Relaxed structures from a DFT study of CH2CCHC adsorbed on Al-terminated θ-CuAl2(001)

They can include metastable forms and reference structures, such as a clean host or a free molecule. Learned potentials proposed many of the starting structures, and made any amorphous part.

A slab (Al64C4Cu24H3), relaxed in rev-vdW-DF2 with the first 48 atoms held:
95
Lattice="12.0884 0 0 0 12.0884 0 0 0 25" pbc="T T F"
Al 3.979 0.957 6
Al 10.023 0.957 6
Al 0.957 2.065 6
Al 7.001 2.065 6
Al 5.088 3.979 6
Al 11.132 3.979 6
Al 2.065 5.088 6
Al 8.11 5.088 6
Al 3.979 7.001 6
Al 10.023 7.001 6
Al 0.957 8.11 6
Al 7.001 8.11 6
Al 5.088 10.023 6
Al 11.132 10.023 6
Al 2.065 11.132 6
Al 8.11 11.132 6
Cu 0 0 7.218
Cu 6.044 0 7.218
Cu 3.022 3.022 7.218
Cu 9.066 3.022 7.218
Cu 0 6.044 7.218
Cu 6.044 6.044 7.218
Cu 3.022 9.066 7.218
Cu 9.066 9.066 7.218
Al 2.065 0.957 8.435
Al 8.11 0.957 8.435
Al 5.088 2.065 8.435
Al 11.132 2.065 8.435
Al 0.957 3.979 8.435
Al 7.001 3.979 8.435
Al 3.979 5.088 8.435
Al 10.023 5.088 8.435
Al 2.065 7.001 8.435
Al 8.11 7.001 8.435
Al 5.088 8.11 8.435
Al 11.132 8.11 8.435
Al 0.957 10.023 8.435
Al 7.001 10.023 8.435
Al 3.979 11.132 8.435
Al 10.023 11.132 8.435
Cu 0 0 9.653
Cu 6.044 0 9.653
Cu 3.022 3.022 9.653
Cu 9.066 3.022 9.653
Cu 0 6.044 9.653
Cu 6.044 6.044 9.653
Cu 3.022 9.066 9.653
Cu 9.066 9.066 9.653
Al 9.986 0.909 10.751
Al 0.985 2.075 10.805
Al 7.009 2.087 10.839
Al 5.096 3.971 10.791
Al 11.192 3.975 10.82
Al 8.118 5.103 10.81
Al 3.97 6.962 10.823
Al 10.028 7.008 10.797
Al 0.935 8.125 10.8
Al 5.124 10.01 10.809
Al 8.097 11.127 10.806
Al 2.116 11.156 10.813
Al 4.025 0.999 10.872
Al 2.053 5.054 10.852
Al 7.026 8.1 10.857
Al 11.112 10.02 10.86
Cu 9.138 3.018 11.982
Cu 0.032 6.019 12.129
Cu 3.057 9.072 12.108
Cu 0.028 12.021 12.123
Cu 6.126 0.083 12.181
Cu 2.996 3.034 12.183
Cu 6.113 6.028 12.165
Cu 9.065 9.095 12.174
Al 11.292 2.05 12.89
Al 9.818 11.354 13.048
Al 2.16 0.843 13.081
Al 5.205 2.252 13.085
Al 4.051 5.096 13.139
Al 8.303 6.891 13.078
Al 2.138 7.032 13.084
Al 5.135 8.133 13.106
Al 11.132 8.079 13.144
Al 0.925 9.914 13.091
Al 6.952 10.013 13.121
Al 4.052 11.132 13.134
Al 10.118 4.992 13.202
Al 7.091 4.1 13.418
Al 8.088 1.256 13.464
Al 1.369 4.439 13.552
C 8.747 3.167 13.982
C 11.231 3.195 14.519
C 9.907 3.511 14.848
C 0.38 3.665 15.183
H 1.03 2.828 15.494
H 9.696 4.001 15.815
H 0.23 4.354 16.031

A slab (Al64C4Cu24H3), relaxed in rev-vdW-DF2 with the first 48 atoms held:
95
Lattice="12.0884 0 0 0 12.0884 0 0 0 25" pbc="T T F"
Al 3.979 0.957 6
Al 10.023 0.957 6
Al 0.957 2.065 6
Al 7.001 2.065 6
Al 5.088 3.979 6
Al 11.132 3.979 6
Al 2.065 5.088 6
Al 8.11 5.088 6
Al 3.979 7.001 6
Al 10.023 7.001 6
Al 0.957 8.11 6
Al 7.001 8.11 6
Al 5.088 10.023 6
Al 11.132 10.023 6
Al 2.065 11.132 6
Al 8.11 11.132 6
Cu 0 0 7.218
Cu 6.044 0 7.218
Cu 3.022 3.022 7.218
Cu 9.066 3.022 7.218
Cu 0 6.044 7.218
Cu 6.044 6.044 7.218
Cu 3.022 9.066 7.218
Cu 9.066 9.066 7.218
Al 2.065 0.957 8.435
Al 8.11 0.957 8.435
Al 5.088 2.065 8.435
Al 11.132 2.065 8.435
Al 0.957 3.979 8.435
Al 7.001 3.979 8.435
Al 3.979 5.088 8.435
Al 10.023 5.088 8.435
Al 2.065 7.001 8.435
Al 8.11 7.001 8.435
Al 5.088 8.11 8.435
Al 11.132 8.11 8.435
Al 0.957 10.023 8.435
Al 7.001 10.023 8.435
Al 3.979 11.132 8.435
Al 10.023 11.132 8.435
Cu 0 0 9.653
Cu 6.044 0 9.653
Cu 3.022 3.022 9.653
Cu 9.066 3.022 9.653
Cu 0 6.044 9.653
Cu 6.044 6.044 9.653
Cu 3.022 9.066 9.653
Cu 9.066 9.066 9.653
Al 6.95 8.16 10.747
Al 10.016 0.932 10.814
Al 0.981 2.042 10.826
Al 7.003 2.086 10.786
Al 11.179 3.931 10.752
Al 5.107 3.981 10.785
Al 2.068 5.095 10.831
Al 8.099 5.078 10.846
Al 3.951 6.994 10.814
Al 0.932 8.108 10.791
Al 5.062 10.05 10.828
Al 11.13 9.998 10.79
Al 8.117 11.137 10.829
Al 3.989 0.967 10.872
Al 10.031 7.011 10.878
Al 2.065 11.131 10.858
Cu 9.061 3.008 12.103
Cu 6.026 6.042 12.1
Cu 12.068 6.051 12.138
Cu 9.071 9.048 12.134
Cu 2.976 9.076 12.138
Cu 0.01 12.043 12.137
Cu 6.047 0.066 12.158
Cu 3.085 3.024 12.156
Al 10.054 5.041 13.01
Al 8.043 7.048 13.017
Al 2.098 0.932 13.137
Al 8.182 0.914 13.105
Al 11.165 2.067 13.096
Al 5.417 2.397 13.076
Al 0.941 3.927 13.101
Al 3.937 5.156 13.106
Al 2.049 6.994 13.133
Al 5.09 8.147 13.095
Al 0.701 9.767 13.055
Al 6.951 10.011 13.101
Al 10.018 11.114 13.133
Al 3.953 11.165 13.139
Al 7.313 4.299 13.537
Al 10.925 7.907 13.55
C 8.621 5.606 14.357
C 10.225 7.269 15.355
C 9.185 6.251 15.454
H 8.847 6.003 16.477
C 10.713 7.809 16.501
H 11.492 8.576 16.497
H 10.347 7.499 17.489

A slab (Al64C4Cu24H3), relaxed in rev-vdW-DF2 with the first 48 atoms held:
95
Lattice="12.0884 0 0 0 12.0884 0 0 0 25" pbc="T T F"
Al 3.979 0.957 6
Al 10.023 0.957 6
Al 0.957 2.065 6
Al 7.001 2.065 6
Al 5.088 3.979 6
Al 11.132 3.979 6
Al 2.065 5.088 6
Al 8.11 5.088 6
Al 3.979 7.001 6
Al 10.023 7.001 6
Al 0.957 8.11 6
Al 7.001 8.11 6
Al 5.088 10.023 6
Al 11.132 10.023 6
Al 2.065 11.132 6
Al 8.11 11.132 6
Cu 0 0 7.218
Cu 6.044 0 7.218
Cu 3.022 3.022 7.218
Cu 9.066 3.022 7.218
Cu 0 6.044 7.218
Cu 6.044 6.044 7.218
Cu 3.022 9.066 7.218
Cu 9.066 9.066 7.218
Al 2.065 0.957 8.435
Al 8.11 0.957 8.435
Al 5.088 2.065 8.435
Al 11.132 2.065 8.435
Al 0.957 3.979 8.435
Al 7.001 3.979 8.435
Al 3.979 5.088 8.435
Al 10.023 5.088 8.435
Al 2.065 7.001 8.435
Al 8.11 7.001 8.435
Al 5.088 8.11 8.435
Al 11.132 8.11 8.435
Al 0.957 10.023 8.435
Al 7.001 10.023 8.435
Al 3.979 11.132 8.435
Al 10.023 11.132 8.435
Cu 0 0 9.653
Cu 6.044 0 9.653
Cu 3.022 3.022 9.653
Cu 9.066 3.022 9.653
Cu 0 6.044 9.653
Cu 6.044 6.044 9.653
Cu 3.022 9.066 9.653
Cu 9.066 9.066 9.653
Al 3.929 6.951 10.748
Al 3.981 0.932 10.79
Al 10.047 0.982 10.826
Al 6.994 2.068 10.83
Al 5.095 3.951 10.814
Al 2.039 5.063 10.828
Al 8.107 5.107 10.786
Al 10.003 7.003 10.786
Al 0.953 8.116 10.83
Al 7.012 8.098 10.846
Al 11.158 10.016 10.814
Al 2.09 11.13 10.79
Al 8.158 11.18 10.751
Al 0.958 2.064 10.858
Al 11.122 3.989 10.871
Al 5.079 10.031 10.878
Cu 0.047 0.009 12.138
Cu 3.012 2.975 12.138
Cu 6.047 6.026 12.1
Cu 3.043 9.071 12.135
Cu 9.083 9.061 12.101
Cu 6.039 12.068 12.137
Cu 9.064 3.085 12.156
Cu 12.023 6.046 12.158
Al 5.045 8.046 13.015
Al 7.054 10.056 13.011
Al 2.324 0.698 13.054
Al 8.162 0.941 13.101
Al 5.095 2.048 13.133
Al 11.157 2.097 13.137
Al 6.932 3.936 13.106
Al 0.923 3.953 13.138
Al 3.942 5.09 13.094
Al 9.694 5.415 13.076
Al 2.079 6.951 13.101
Al 11.175 8.181 13.105
Al 0.976 10.017 13.133
Al 10.022 11.165 13.096
Al 7.794 7.31 13.532
Al 4.186 10.924 13.553
C 6.489 8.618 14.353
C 4.839 10.232 15.356
C 5.859 9.193 15.453
H 6.121 8.867 16.477
C 4.312 10.731 16.505
H 3.545 11.51 16.503
H 4.634 10.373 17.492

A slab (Al64C4Cu24H3), relaxed in rev-vdW-DF2 with the first 48 atoms held:
95
Lattice="12.0884 0 0 0 12.0884 0 0 0 25" pbc="T T F"
Al 3.979 0.957 6
Al 10.023 0.957 6
Al 0.957 2.065 6
Al 7.001 2.065 6
Al 5.088 3.979 6
Al 11.132 3.979 6
Al 2.065 5.088 6
Al 8.11 5.088 6
Al 3.979 7.001 6
Al 10.023 7.001 6
Al 0.957 8.11 6
Al 7.001 8.11 6
Al 5.088 10.023 6
Al 11.132 10.023 6
Al 2.065 11.132 6
Al 8.11 11.132 6
Cu 0 0 7.218
Cu 6.044 0 7.218
Cu 3.022 3.022 7.218
Cu 9.066 3.022 7.218
Cu 0 6.044 7.218
Cu 6.044 6.044 7.218
Cu 3.022 9.066 7.218
Cu 9.066 9.066 7.218
Al 2.065 0.957 8.435
Al 8.11 0.957 8.435
Al 5.088 2.065 8.435
Al 11.132 2.065 8.435
Al 0.957 3.979 8.435
Al 7.001 3.979 8.435
Al 3.979 5.088 8.435
Al 10.023 5.088 8.435
Al 2.065 7.001 8.435
Al 8.11 7.001 8.435
Al 5.088 8.11 8.435
Al 11.132 8.11 8.435
Al 0.957 10.023 8.435
Al 7.001 10.023 8.435
Al 3.979 11.132 8.435
Al 10.023 11.132 8.435
Cu 0 0 9.653
Cu 6.044 0 9.653
Cu 3.022 3.022 9.653
Cu 9.066 3.022 9.653
Cu 0 6.044 9.653
Cu 6.044 6.044 9.653
Cu 3.022 9.066 9.653
Cu 9.066 9.066 9.653
Al 3.963 0.948 10.81
Al 10.027 0.969 10.806
Al 6.979 2.058 10.839
Al 11.144 3.942 10.809
Al 5.095 3.97 10.791
Al 2.106 5.096 10.823
Al 9.998 6.951 10.813
Al 0.941 8.131 10.799
Al 6.991 8.082 10.805
Al 5.09 9.963 10.819
Al 2.058 11.126 10.796
Al 8.157 11.168 10.752
Al 0.966 2.04 10.858
Al 8.068 5.042 10.871
Al 4.013 7.014 10.853
Al 11.134 10.043 10.86
Cu 6.048 12.017 11.983
Cu 12.083 6.009 12.108
Cu 3.047 9.034 12.129
Cu 9.132 9.039 12.124
Cu 12.06 0.001 12.174
Cu 8.984 2.94 12.181
Cu 3.039 2.952 12.165
Cu 6.033 6.071 12.182
Al 7.012 9.862 12.89
Al 9.802 11.336 13.049
Al 2.177 0.762 13.078
Al 11.142 2.114 13.121
Al 0.932 3.93 13.106
Al 6.817 3.864 13.085
Al 3.975 5.012 13.14
Al 10.024 5.013 13.135
Al 2.036 6.926 13.081
Al 8.224 6.905 13.081
Al 11.241 8.142 13.091
Al 0.988 10.023 13.145
Al 4.074 11.034 13.203
Al 4.969 1.977 13.417
Al 7.812 0.978 13.464
Al 4.628 7.695 13.553
C 5.903 0.32 13.982
C 5.869 9.925 14.519
C 5.556 11.249 14.848
C 5.396 8.688 15.183
H 6.231 8.043 15.506
H 5.067 11.463 15.814
H 4.699 8.84 16.026
